Relaxed structures from a DFT study of a Si vacancy near the interface of SiO2 on Si(110)

They can include metastable forms and reference structures, such as a clean host or a free molecule. Learned potentials proposed many of the starting structures, and made any amorphous part.

A periodic cell (H6O73Si151, charge -2), relaxed in r2SCAN:
230
Lattice="10.8886 0 0 0 11.5491 0 -0.1241 0.8352 31.0585" pbc="T T T"
Si 1.496 4.107 0.557
Si 1.473 0.327 0.659
Si 7.897 2.168 0.666
Si 2.841 6.06 0.701
Si 7.923 6.095 0.658
Si 1.405 7.907 0.693
Si 2.878 2.21 0.807
Si 2.692 9.878 0.758
Si 8.038 9.938 0.827
Si 6.592 0.219 0.869
Si 6.636 4.143 0.877
Si 6.648 8.05 0.877
Si 10.868 0.31 2.544
Si 9.465 2.211 2.469
Si -0.008 4.129 2.457
Si 9.473 6.052 2.48
Si 10.843 7.969 2.571
Si 9.502 9.921 2.645
Si 4.031 6.055 2.726
Si 5.307 0.261 2.8
Si 4.009 2.22 2.837
Si 5.364 4.132 2.816
Si 5.345 8.009 2.803
Si 3.948 9.897 2.753
Si 8.143 2.207 4.486
Si 1.234 4.142 4.512
Si 8.14 6.056 4.5
Si 1.238 0.296 4.589
Si 6.771 0.283 4.618
Si 6.788 4.13 4.641
Si 2.606 6.058 4.585
Si 1.243 7.977 4.567
Si 6.78 7.989 4.639
Si 2.585 9.912 4.643
Si 8.143 9.915 4.587
Si 2.588 2.218 4.673
Si 5.372 0.29 6.524
Si 9.445 2.204 6.458
Si 5.374 4.133 6.533
Si 10.794 4.14 6.47
Si 4.008 6.058 6.49
Si 9.429 6.067 6.486
Si 5.368 7.991 6.537
Si 10.801 7.982 6.516
Si 3.991 9.921 6.548
Si 9.453 9.918 6.531
Si 10.813 0.291 6.57
Si 3.995 2.21 6.564
Si 8.073 2.213 8.382
Si 1.297 4.13 8.391
Si 2.659 6.059 8.418
Si 8.05 6.07 8.426
Si 1.306 7.989 8.429
Si 8.077 9.914 8.438
Si 6.703 0.287 8.459
Si 2.64 2.191 8.495
Si 6.7 4.122 8.465
Si 6.687 8.014 8.485
Si 2.638 9.937 8.498
Si 1.244 0.29 8.569
Si 9.474 2.18 10.268
Si 10.829 4.123 10.314
Si 4.037 6.066 10.334
Si 9.488 6.066 10.3
Si 9.48 9.934 10.321
Si 5.338 0.289 10.394
Si 5.327 4.093 10.389
Si 5.314 8.043 10.422
Si 10.841 8.001 10.355
Si 3.909 2.167 10.482
Si 3.888 9.978 10.508
Si 10.84 0.289 10.606
Si 8.148 2.206 12.196
Si 1.357 4.137 12.217
Si 6.784 4.127 12.238
Si 2.696 6.064 12.241
Si 8.127 6.061 12.214
Si 8.161 9.883 12.25
Si 6.797 11.811 12.245
Si 1.346 7.991 12.284
Si 6.771 7.997 12.277
Si 2.462 2.06 12.411
Si 2.455 10.061 12.484
Si 0.682 11.85 13.2
Si 9.781 2.045 13.886
Si 9.724 10.04 14.004
Si 4.079 2.203 14.123
Si -0.028 4.122 14.097
Si 4.117 6.072 14.131
Si 9.514 6.06 14.119
Si 5.44 4.108 14.152
Si -0.037 7.982 14.174
Si 5.433 8.003 14.209
Si 4.047 9.904 14.237
Si 5.427 11.833 14.154
Si 1.371 11.841 15.784
Si 8.408 2.115 15.853
Si 1.512 4.088 15.899
Si 8.228 9.935 15.9
Si 6.918 4.018 15.975
Si 8.102 6.037 15.973
Si 2.745 6.059 16.015
Si 6.881 11.845 16.008
Si 2.813 2.134 16.071
Si 1.347 7.979 16.113
Si 6.801 8.021 16.139
Si 2.707 9.925 16.188
Si 9.74 2.306 17.817
Si 0.24 4.197 17.79
Si 9.555 5.927 17.772
Si 0.079 11.811 17.821
Si 5.578 4.054 17.931
Si 4.14 5.948 17.897
Si 10.71 7.968 17.938
Si 9.492 9.994 17.854
Si 4.195 2.167 17.983
Si 5.544 11.789 17.956
Si 5.364 7.938 18.099
Si 4.063 9.971 18.141
O 8.682 2.716 19.042
O 8.698 5.479 19.131
H 3.367 2.189 19.23
O 1.064 4.359 19.24
O 1.015 11.601 19.191
O 6.466 4.097 19.343
O 3.264 5.846 19.301
O 8.622 10.147 19.271
O 6.467 11.707 19.333
Si 8.053 4.084 19.647
O 6.155 7.633 19.551
O 3.254 10.282 19.58
Si 1.993 5.333 20.139
Si 0.346 7.935 20.198
Si 1.825 10.684 20.245
Si 7.507 10.84 20.198
O 1.175 6.616 20.691
O 1.079 9.311 20.673
H 9.943 7.909 20.92
Si 6.178 8.162 21.063
O 6.774 9.666 21.054
O 8.37 4.036 21.222
O 8.147 11.864 21.289
O 2.499 4.522 21.443
O 1.888 11.496 21.654
O 4.699 8.211 21.751
O 7.021 7.178 22.067
O 3.079 2.098 22.344
O 4.956 3.951 22.327
Si 3.355 3.685 22.487
Si 8.756 4.558 22.677
Si 7.718 0.8 22.764
O 6.609 1.97 22.766
O 9.215 6.118 22.775
Si 2.067 0.968 22.886
Si 6.092 3.383 23.342
O 9.984 3.698 23.261
Si 8.135 7.233 23.253
O 0.701 1.652 23.44
Si 4.496 8.311 23.35
O 8.463 8.828 23.437
O 7.38 4.346 23.535
O 7.042 11.122 23.542
O 9.025 1.256 23.58
O 3.262 9.274 23.706
H 0.415 9.596 23.873
Si 10.208 2.269 23.981
O 2.948 4.041 24.029
O 4.13 6.85 23.973
O 5.862 8.879 24.029
Si 7.267 9.675 24.176
O 2.681 11.735 24.172
O 0.842 9.849 24.694
Si 2.418 10.225 24.706
O 5.356 3.252 24.796
O 7.837 6.812 24.814
Si 3.909 3.782 25.316
Si 3.611 6.682 25.505
O 10.113 2.512 25.592
O 2.009 6.931 25.62
O 7.632 9.903 25.737
O 10.273 7.123 25.923
O 9.038 4.856 26.136
O 4.022 5.218 26.067
Si 8.795 6.456 26.076
O 2.892 10.032 26.247
H 6.702 12.234 26.241
O 3.267 2.674 26.291
O 4.366 7.83 26.347
Si 0.805 7.047 26.693
Si 9.454 3.424 26.76
Si 6.798 10.868 26.754
O 5.335 10.247 26.937
Si 4.081 9.266 27.039
O 8.127 2.783 27.448
O 8.101 7.028 27.42
O 1.365 1.319 27.59
Si 2.649 2.288 27.724
O 0.884 5.778 27.675
O 1.019 8.318 27.658
O 10.482 3.595 28.002
O 7.492 10.869 28.213
O 9.867 12.03 28.375
O 2.184 3.647 28.479
O 9.694 9.428 28.511
O 3.735 1.492 28.626
Si 0.801 4.48 28.606
O 3.851 8.902 28.603
O 7.365 4.952 28.72
Si 7.438 3.354 28.805
Si 7.389 6.552 28.789
Si 0.374 9.182 28.845
Si 0.546 12.127 28.77
O 5.91 2.849 28.883
O 5.875 7.134 28.865
O 1.124 10.618 28.913
Si 8.931 10.805 28.899
Si 4.731 8.001 29.633
Si 4.78 2.062 29.721
O 8.282 2.918 30.128
O 8.255 6.996 30.098
O 0.674 1.33 30.199
O 0.561 4.871 30.155
O 0.493 8.507 30.305
O 3.719 7.019 30.432
O 8.813 10.883 30.501
O 5.501 0.893 30.57
O 5.492 9.003 30.642
O 3.966 3.03 30.726
H 3.512 10.715 30.674
H 5.558 5.032 30.797

A periodic cell (H6O73Si151, charge -1, net moment 1 μB), relaxed in r2SCAN:
230
Lattice="10.8886 0 0 0 11.5491 0 -0.1241 0.8352 31.0585" pbc="T T T"
Si 1.51 4.118 0.539
Si 1.491 0.338 0.628
Si 7.915 2.181 0.645
Si 7.951 6.106 0.642
Si 2.855 6.068 0.698
Si 1.427 7.92 0.685
Si 2.714 9.891 0.729
Si 2.895 2.224 0.781
Si 8.056 9.953 0.821
Si 6.613 0.234 0.859
Si 6.661 4.159 0.857
Si 6.677 8.059 0.871
Si 9.491 2.234 2.443
Si 0.016 4.152 2.44
Si 0.001 0.332 2.509
Si 9.503 6.076 2.461
Si 10.869 7.993 2.563
Si 9.527 9.944 2.637
Si 4.054 6.076 2.718
Si 3.975 9.917 2.723
Si 5.329 0.283 2.786
Si 4.034 2.243 2.806
Si 5.387 4.155 2.793
Si 5.37 8.028 2.792
Si 1.272 0.324 4.533
Si 8.168 2.238 4.454
Si 1.264 4.174 4.489
Si 8.171 6.087 4.475
Si 6.801 0.311 4.597
Si 2.615 2.25 4.636
Si 6.818 4.164 4.61
Si 2.633 6.09 4.575
Si 1.273 8.007 4.552
Si 6.81 8.016 4.623
Si 2.615 9.939 4.612
Si 8.169 9.942 4.58
Si 9.476 2.246 6.419
Si 10.824 4.181 6.443
Si 5.403 0.323 6.499
Si 10.835 0.326 6.489
Si 4.038 2.253 6.51
Si 5.405 4.18 6.497
Si 4.037 6.101 6.476
Si 9.462 6.109 6.459
Si 5.405 8.028 6.52
Si 10.838 8.017 6.501
Si 9.485 9.947 6.525
Si 4.028 9.95 6.51
Si 8.086 2.263 8.327
Si 1.322 0.334 8.421
Si 6.739 0.324 8.43
Si 2.688 2.253 8.428
Si 1.328 4.183 8.364
Si 6.74 4.187 8.419
Si 2.701 6.104 8.412
Si 8.087 6.126 8.396
Si 1.331 8.024 8.421
Si 8.116 9.959 8.446
Si 6.718 8.063 8.475
Si 2.681 9.96 8.456
Si 9.465 2.264 10.215
Si 10.832 0.363 10.345
Si -0.042 4.186 10.278
Si 4.073 6.122 10.339
Si 9.489 6.115 10.292
Si -0.029 8.038 10.35
Si 5.392 0.318 10.369
Si 4.028 2.242 10.361
Si 5.408 4.165 10.36
Si 5.365 8.09 10.428
Si 9.499 9.963 10.36
Si 3.927 10.019 10.467
Si 8.193 2.201 12.182
Si 6.815 4.132 12.249
Si 1.358 4.244 12.186
Si 8.137 6.086 12.22
Si 2.714 6.155 12.242
Si 6.816 11.826 12.249
Si 2.627 2.264 12.258
Si 6.807 8.047 12.311
Si 1.317 8.067 12.303
Si 8.234 9.941 12.347
Si 2.479 10.119 12.428
Si 0.969 0.581 12.482
Si 9.885 1.949 13.816
Si 4.054 2.176 14.133
Si -0.004 4.08 14.077
Si 9.517 6.034 14.12
Si 4.115 6.067 14.138
Si 5.434 4.085 14.152
Si -0.031 7.971 14.228
Si 5.403 8.018 14.213
Si 5.429 11.827 14.152
Si 4 9.936 14.253
Si 9.647 9.989 14.284
Si 8.463 2.018 15.822
Si 1.489 4.04 15.908
Si 2.703 2.031 16.038
Si 6.942 3.944 15.953
Si 2.738 6.003 16.024
Si 8.083 5.993 15.967
Si 1.19 11.719 15.974
Si 6.86 11.804 16.025
Si 8.113 9.831 16.055
Si 1.34 7.915 16.159
Si 6.706 7.94 16.188
Si 2.654 9.887 16.212
Si 9.713 2.242 17.846
Si 0.2 4.139 17.799
Si 9.522 5.884 17.783
Si 4.14 2.113 17.939
Si 5.56 3.987 17.9
Si 4.114 5.875 17.913
Si 10.695 7.914 17.986
Si 9.437 9.923 17.965
Si 0.018 11.749 18.009
Si 5.511 11.752 17.967
Si 5.286 7.879 18.147
Si 4.017 9.936 18.159
O 8.61 2.684 19.009
O 8.628 5.441 19.114
H 3.301 2.171 19.176
O 1.018 4.284 19.246
O 6.408 4.037 19.334
O 3.246 5.704 19.308
O 6.466 11.664 19.316
O 8.575 10.03 19.384
O 0.888 11.557 19.41
Si 7.995 4.045 19.644
O 6.103 7.613 19.582
O 3.193 10.274 19.576
Si 1.967 5.229 20.156
Si 0.351 7.857 20.249
Si 7.454 10.797 20.247
Si 1.802 10.615 20.351
O 1.172 6.524 20.705
O 1.111 9.207 20.748
H 9.944 7.835 20.958
Si 6.115 8.139 21.099
O 6.665 9.661 21.097
O 8.341 4 21.21
O 8.101 11.838 21.308
O 2.459 4.409 21.452
O 4.636 8.172 21.781
O 1.933 11.389 21.767
O 6.982 7.156 22.077
O 4.94 3.919 22.335
O 3.104 2.029 22.394
Si 3.347 3.623 22.512
Si 8.738 4.532 22.664
O 9.188 6.096 22.749
Si 7.702 0.779 22.793
O 6.597 1.95 22.795
Si 2.077 0.921 22.955
O 9.969 3.671 23.237
Si 8.112 7.208 23.249
O 0.701 1.632 23.441
Si 6.08 3.368 23.357
Si 4.463 8.29 23.385
O 8.438 8.805 23.429
O 7.368 4.332 23.529
O 9.025 1.23 23.582
O 7.031 11.103 23.574
O 3.237 9.255 23.758
H 0.402 9.528 23.932
Si 10.205 2.25 23.975
O 2.939 4.011 24.045
O 4.12 6.825 24.004
O 5.841 8.86 24.035
Si 7.25 9.647 24.19
O 2.662 11.72 24.27
O 0.816 9.832 24.742
O 5.355 3.254 24.814
O 7.831 6.788 24.811
Si 2.393 10.2 24.766
Si 3.903 3.768 25.333
Si 3.604 6.666 25.536
O 10.118 2.505 25.583
O 2.005 6.931 25.631
O 7.619 9.862 25.752
O 10.271 7.122 25.913
O 9.05 4.849 26.132
O 4 5.199 26.095
Si 8.799 6.446 26.068
H 6.709 12.208 26.238
O 3.274 2.65 26.302
O 2.867 9.998 26.303
O 4.365 7.809 26.378
Si 0.795 7.037 26.696
Si 9.459 3.414 26.752
Si 6.792 10.845 26.76
O 5.324 10.237 26.945
Si 4.078 9.247 27.066
O 8.125 2.777 27.431
O 8.108 7.023 27.412
O 1.368 1.299 27.581
Si 2.648 2.269 27.729
O 0.872 5.754 27.66
O 1.007 8.292 27.681
O 10.478 3.573 28.005
O 7.484 10.854 28.222
O 9.863 12.02 28.358
O 2.179 3.627 28.485
O 9.684 9.417 28.519
O 3.731 1.478 28.641
Si 0.797 4.464 28.6
O 3.855 8.893 28.631
O 7.375 4.949 28.718
Si 7.442 3.351 28.786
Si 7.406 6.55 28.782
Si 0.541 12.116 28.758
O 5.915 2.845 28.864
O 5.896 7.138 28.874
Si 0.363 9.171 28.853
O 1.115 10.608 28.921
Si 8.928 10.799 28.894
Si 4.753 7.997 29.645
Si 4.791 2.064 29.71
O 8.288 2.914 30.11
O 0.564 4.874 30.149
O 8.282 6.995 30.086
O 0.671 1.331 30.183
O 0.485 8.507 30.32
O 3.753 7.008 30.45
O 8.829 10.897 30.499
O 5.515 0.904 30.57
O 5.509 9.009 30.65
H 3.535 10.727 30.647
O 3.99 3.049 30.713
H 5.581 5.048 30.781

A periodic cell (H6O73Si151, charge -1, net moment 1 μB), relaxed in r2SCAN:
230
Lattice="10.8886 0 0 0 11.5491 0 -0.1241 0.8352 31.0585" pbc="T T T"
Si 1.513 4.123 0.538
Si 1.489 0.342 0.625
Si 7.916 2.189 0.639
Si 7.952 6.113 0.642
Si 2.857 6.075 0.693
Si 1.426 7.925 0.692
Si 2.714 9.896 0.728
Si 2.896 2.226 0.777
Si 8.057 9.958 0.82
Si 6.616 0.24 0.856
Si 6.66 4.165 0.855
Si 6.678 8.066 0.871
Si 9.491 2.24 2.438
Si 0.017 4.157 2.439
Si 0.001 0.338 2.507
Si 9.504 6.082 2.461
Si 10.87 7.998 2.568
Si 9.528 9.949 2.635
Si 4.054 6.082 2.715
Si 3.977 9.923 2.721
Si 5.33 0.289 2.783
Si 4.034 2.248 2.803
Si 5.387 4.161 2.791
Si 5.371 8.034 2.791
Si 1.273 0.331 4.531
Si 8.169 2.244 4.451
Si 1.265 4.18 4.488
Si 8.171 6.093 4.475
Si 6.802 0.318 4.595
Si 2.616 2.256 4.634
Si 6.818 4.17 4.608
Si 2.635 6.096 4.573
Si 1.275 8.014 4.555
Si 6.811 8.023 4.622
Si 2.616 9.946 4.61
Si 8.17 9.948 4.579
Si 9.476 2.253 6.416
Si 10.825 4.188 6.442
Si 5.404 0.33 6.497
Si 10.835 0.333 6.487
Si 4.039 2.26 6.508
Si 5.406 4.186 6.495
Si 4.038 6.107 6.475
Si 9.463 6.115 6.458
Si 5.406 8.035 6.52
Si 10.838 8.024 6.502
Si 4.029 9.958 6.508
Si 9.486 9.954 6.524
Si 8.087 2.271 8.324
Si 1.322 0.341 8.419
Si 6.74 0.331 8.428
Si 2.688 2.261 8.426
Si 1.328 4.19 8.362
Si 6.741 4.195 8.418
Si 2.701 6.111 8.411
Si 8.087 6.134 8.395
Si 1.332 8.032 8.421
Si 8.117 9.966 8.445
Si 6.718 8.07 8.475
Si 2.682 9.968 8.454
Si 9.465 2.272 10.213
Si 10.831 0.371 10.343
Si -0.042 4.195 10.276
Si 4.074 6.13 10.338
Si 9.489 6.123 10.291
Si -0.029 8.046 10.35
Si 5.393 0.325 10.367
Si 4.028 2.249 10.359
Si 5.408 4.172 10.358
Si 5.365 8.098 10.428
Si 9.498 9.971 10.36
Si 3.927 10.027 10.465
Si 8.193 2.208 12.18
Si 6.814 4.14 12.248
Si 1.359 4.252 12.184
Si 8.136 6.093 12.22
Si 2.714 6.163 12.241
Si 6.816 11.834 12.248
Si 2.627 2.272 12.255
Si 1.317 8.075 12.304
Si 6.807 8.056 12.311
Si 8.235 9.949 12.348
Si 2.479 10.126 12.426
Si 0.969 0.59 12.479
Si 9.886 1.957 13.814
Si 4.053 2.183 14.131
Si -0.004 4.088 14.074
Si 9.516 6.041 14.119
Si 4.114 6.074 14.138
Si 5.433 4.092 14.151
Si -0.032 7.978 14.228
Si 5.402 8.024 14.213
Si 5.428 11.833 14.15
Si 3.999 9.943 14.251
Si 9.65 9.999 14.285
Si 8.464 2.023 15.82
Si 1.486 4.046 15.906
Si 2.699 2.037 16.034
Si 6.941 3.95 15.951
Si 2.735 6.01 16.023
Si 8.082 5.998 15.967
Si 1.185 11.724 15.971
Si 6.863 11.81 16.021
Si 8.114 9.835 16.056
Si 1.335 7.921 16.16
Si 6.706 7.945 16.188
Si 2.649 9.892 16.208
Si 9.712 2.246 17.846
Si 0.197 4.144 17.798
Si 9.52 5.889 17.784
Si 4.137 2.117 17.934
Si 5.557 3.991 17.897
Si 4.111 5.88 17.913
Si 10.692 7.918 17.99
Si 9.434 9.927 17.969
Si 0.015 11.753 18.009
Si 5.513 11.758 17.959
Si 5.282 7.884 18.145
Si 4.019 9.945 18.149
O 8.608 2.689 19.008
O 8.625 5.445 19.115
H 3.3 2.172 19.172
O 1.016 4.288 19.244
O 6.404 4.04 19.33
O 3.245 5.708 19.308
O 6.46 11.666 19.312
O 8.569 10.035 19.385
O 0.894 11.563 19.403
Si 7.991 4.048 19.643
O 6.09 7.619 19.587
O 3.208 10.296 19.567
Si 1.964 5.234 20.156
Si 7.447 10.802 20.247
Si 0.358 7.867 20.251
Si 1.814 10.626 20.345
O 1.169 6.527 20.706
O 1.137 9.21 20.726
H 9.954 7.857 20.965
Si 6.1 8.148 21.102
O 6.658 9.666 21.1
O 8.329 4.004 21.21
O 8.088 11.848 21.307
O 2.454 4.41 21.451
O 4.619 8.188 21.782
O 1.955 11.407 21.753
O 6.958 7.16 22.084
O 4.935 3.934 22.34
O 3.108 2.037 22.41
Si 3.343 3.631 22.516
Si 8.732 4.539 22.662
O 9.175 6.106 22.742
Si 7.694 0.79 22.792
O 6.585 1.959 22.798
Si 2.072 0.925 22.953
O 9.968 3.686 23.236
Si 8.098 7.213 23.247
O 0.698 1.646 23.429
Si 6.074 3.378 23.36
Si 4.445 8.301 23.386
O 8.419 8.808 23.43
O 7.365 4.339 23.534
O 9.015 1.251 23.576
O 7.025 11.115 23.577
O 3.203 9.24 23.77
Si 10.204 2.259 23.966
O 2.932 4.027 24.047
O 4.116 6.83 24.006
O 5.82 8.88 24.035
Si 7.236 9.656 24.186
O 2.653 11.73 24.276
H 0.386 9.116 24.508
O 0.772 9.986 24.628
O 5.348 3.271 24.819
O 7.837 6.793 24.815
Si 2.368 10.212 24.759
Si 3.894 3.778 25.334
Si 3.603 6.677 25.538
O 10.12 2.513 25.577
O 2.002 6.96 25.639
O 7.606 9.863 25.75
O 10.284 7.151 25.911
O 9.082 4.867 26.139
O 3.982 5.208 26.102
Si 8.809 6.459 26.069
H 6.718 12.219 26.238
O 3.267 2.657 26.301
O 2.848 9.983 26.296
O 4.371 7.815 26.38
Si 9.465 3.419 26.749
Si 0.8 7.027 26.717
Si 6.785 10.853 26.756
O 5.308 10.262 26.931
Si 4.074 9.257 27.059
O 8.121 2.794 27.42
O 8.123 7.034 27.415
O 1.369 1.293 27.581
Si 2.649 2.264 27.728
O 0.87 5.731 27.652
O 1.003 8.278 27.706
O 10.477 3.559 28.01
O 7.476 10.851 28.219
O 9.858 12.019 28.353
O 2.178 3.617 28.494
O 9.679 9.418 28.516
O 3.736 1.475 28.635
Si 0.795 4.448 28.606
O 3.86 8.906 28.627
O 7.37 4.961 28.71
Si 7.439 3.362 28.778
Si 7.41 6.56 28.781
Si 0.536 12.116 28.757
O 5.914 2.852 28.858
O 5.902 7.154 28.87
Si 0.353 9.172 28.867
O 1.108 10.606 28.924
Si 8.921 10.801 28.89
Si 4.756 8.009 29.641
Si 4.794 2.065 29.705
O 8.286 2.926 30.102
O 0.562 4.876 30.149
O 8.286 7 30.087
O 0.666 1.332 30.181
O 0.467 8.515 30.336
O 3.753 7.018 30.442
O 8.826 10.899 30.495
O 5.522 0.908 30.565
H 3.532 10.73 30.645
O 3.992 3.048 30.709
O 5.509 9.018 30.65
H 5.581 5.056 30.778

A periodic cell (H6O73Si151), relaxed in r2SCAN:
230
Lattice="10.8886 0 0 0 11.5491 0 -0.1241 0.8352 31.0585" pbc="T T T"
Si 1.516 4.063 0.537
Si 1.504 0.288 0.624
Si 7.925 2.126 0.626
Si 7.95 6.051 0.644
Si 2.861 6.014 0.678
Si 1.434 7.867 0.667
Si 2.722 9.836 0.713
Si 6.623 0.176 0.827
Si 2.908 2.171 0.779
Si 8.067 9.893 0.802
Si 6.668 4.098 0.856
Si 6.679 8.005 0.861
Si 9.496 2.152 2.444
Si 0.024 4.067 2.441
Si 0.009 0.252 2.501
Si 9.512 5.992 2.456
Si -0.011 7.909 2.549
Si 9.537 9.861 2.616
Si 4.066 5.992 2.701
Si 3.989 9.839 2.703
Si 5.347 0.204 2.767
Si 4.05 2.162 2.804
Si 5.402 4.072 2.797
Si 5.377 7.947 2.781
Si 1.286 0.225 4.521
Si 8.185 2.137 4.472
Si 1.277 4.068 4.487
Si 8.186 5.982 4.47
Si 1.29 7.902 4.534
Si 6.815 0.213 4.586
Si 2.63 2.148 4.635
Si 6.833 4.06 4.618
Si 2.647 5.981 4.562
Si 6.824 7.91 4.605
Si 2.628 9.839 4.59
Si 8.179 9.839 4.551
Si 10.847 4.058 6.449
Si 5.417 0.211 6.489
Si 10.85 0.205 6.476
Si 4.046 2.134 6.518
Si 9.495 2.127 6.452
Si 5.428 4.047 6.513
Si 4.051 5.965 6.467
Si 9.481 5.977 6.452
Si 5.412 7.894 6.493
Si 10.855 7.89 6.485
Si 4.053 9.829 6.476
Si 9.503 9.824 6.483
Si 2.696 2.121 8.445
Si 8.135 2.118 8.397
Si 1.334 4.047 8.383
Si 2.728 5.953 8.414
Si 8.104 5.961 8.388
Si 1.362 7.884 8.4
Si 6.745 7.891 8.426
Si 2.713 9.821 8.415
Si 8.1 9.812 8.364
Si 1.349 11.74 8.399
Si 6.758 11.753 8.42
Si 6.75 4.018 8.455
Si 9.479 9.801 10.245
Si 9.514 2.107 10.329
Si -0.028 4.047 10.312
Si 4.104 5.939 10.346
Si 9.496 5.973 10.291
Si -0.02 7.891 10.309
Si 10.839 11.708 10.308
Si 3.971 2.067 10.426
Si 5.431 3.966 10.421
Si 5.41 7.904 10.371
Si 4.047 9.839 10.362
Si 5.422 11.76 10.366
Si 1.327 4.035 12.248
Si 2.727 5.942 12.236
Si 8.139 5.989 12.221
Si 1.367 7.853 12.232
Si 8.179 9.84 12.188
Si 6.875 4 12.321
Si 6.791 7.939 12.285
Si 2.659 9.816 12.283
Si 6.828 11.769 12.268
Si 2.505 1.989 12.355
Si 8.329 2.052 12.374
Si 1.038 11.529 12.394
Si 9.78 10.023 13.891
Si 4.112 6.072 14.14
Si 9.495 6.052 14.126
Si 0.002 7.959 14.139
Si 4.027 2.158 14.156
Si 0.003 4.125 14.185
Si 5.404 4.081 14.161
Si 5.424 8.02 14.217
Si 4.005 9.925 14.226
Si 5.425 11.823 14.165
Si 9.82 2.04 14.355
Si 1.045 0.596 15.945
Si 8.29 10.039 15.882
Si 6.803 4.123 16.045
Si 1.486 4.23 15.995
Si 8.082 6.092 15.986
Si 2.734 6.181 16.024
Si 6.847 11.883 16.045
Si 2.727 2.248 16.097
Si 8.257 2.241 16.078
Si 1.284 8.067 16.119
Si 6.824 8.106 16.123
Si 2.486 10.105 16.063
Si 9.496 6.009 17.824
Si 0.186 4.277 17.893
Si 4.076 6.069 17.925
Si 9.444 10.051 17.918
Si 4.125 2.234 18.004
Si 9.62 2.421 18.002
Si 5.463 4.166 17.988
Si 10.681 8.034 17.988
Si 3.911 10.083 18.043
Si 5.457 11.844 17.952
Si -0.068 11.937 18.047
Si 5.316 8.05 18.071
O 8.572 5.614 19.145
H 3.29 2.209 19.242
O 8.577 2.865 19.199
O 8.447 10.145 19.238
O 1.041 4.444 19.31
O 3.167 6.03 19.3
O 0.939 11.728 19.335
O 6.335 11.73 19.344
O 6.344 4.227 19.39
O 3.152 10.341 19.501
O 6.046 7.802 19.55
Si 7.923 4.248 19.736
Si 1.97 5.435 20.203
Si 7.4 10.89 20.217
Si 0.31 8.006 20.267
Si 1.797 10.755 20.31
O 1.041 9.386 20.706
O 1.117 6.683 20.776
H 9.879 7.995 20.929
Si 6.101 8.244 21.102
O 6.688 9.75 21.115
O 8.089 11.933 21.244
O 8.216 4.243 21.297
O 2.562 4.61 21.449
O 1.996 11.54 21.698
O 4.624 8.271 21.781
O 6.982 7.251 22.064
O 3.129 2.172 22.35
O 4.994 4.046 22.374
Si 3.395 3.76 22.514
Si 7.726 0.873 22.746
Si 8.732 4.653 22.749
O 6.642 2.063 22.765
O 9.192 6.213 22.822
Si 2.123 1.041 22.919
O 9.986 3.759 23.202
Si 8.089 7.319 23.272
O 0.748 1.747 23.409
Si 6.112 3.447 23.397
Si 4.442 8.379 23.389
O 8.412 8.908 23.44
O 9.077 1.302 23.495
O 7.041 11.217 23.545
O 7.401 4.396 23.66
O 3.19 9.308 23.764
Si 10.234 2.329 23.93
O 2.955 4.101 24.047
O 4.127 6.898 23.991
O 5.814 8.982 24.026
Si 7.227 9.766 24.182
O 2.721 11.822 24.22
O 0.791 10.159 24.614
H 0.355 9.306 24.657
Si 2.394 10.321 24.749
O 5.348 3.272 24.827
O 7.814 6.894 24.838
Si 3.906 3.818 25.339
O 10.118 2.564 25.538
Si 3.611 6.713 25.521
O 2.002 6.945 25.62
O 7.593 9.973 25.743
O 10.284 7.174 25.919
O 9.062 4.904 26.115
O 4.027 5.254 26.09
Si 8.799 6.501 26.07
H 6.662 0.739 26.312
O 3.249 2.705 26.293
O 2.873 10.067 26.284
O 4.354 7.869 26.358
Si 9.461 3.456 26.721
Si 0.81 7.036 26.707
Si 6.769 10.911 26.792
O 5.313 10.282 26.988
Si 4.063 9.295 27.067
O 8.134 2.803 27.398
O 8.123 7.045 27.431
O 1.371 1.308 27.577
Si 2.649 2.283 27.721
O 0.879 5.769 27.683
O 1.038 8.313 27.658
O 10.481 3.59 27.976
O 7.491 10.869 28.238
O 9.872 12.019 28.362
O 2.179 3.629 28.5
O 9.704 9.414 28.488
O 3.743 1.479 28.607
Si 0.795 4.46 28.604
O 3.843 8.893 28.626
O 7.373 4.942 28.709
Si 7.456 3.344 28.77
Si 7.402 6.542 28.781
Si 0.379 9.172 28.841
Si 0.551 12.115 28.754
O 5.935 2.821 28.861
O 5.89 7.125 28.856
O 1.128 10.608 28.921
Si 8.944 10.79 28.886
Si 4.741 7.977 29.625
Si 4.805 2.034 29.692
O 8.307 2.897 30.091
O 8.277 6.969 30.092
O 0.684 1.317 30.186
O 0.55 4.842 30.158
O 0.495 8.481 30.297
O 3.743 6.973 30.42
O 5.519 0.858 30.543
O 8.86 10.846 30.495
H 3.54 10.674 30.631
O 4.004 3.001 30.713
O 5.5 8.966 30.652
H 5.576 4.997 30.79
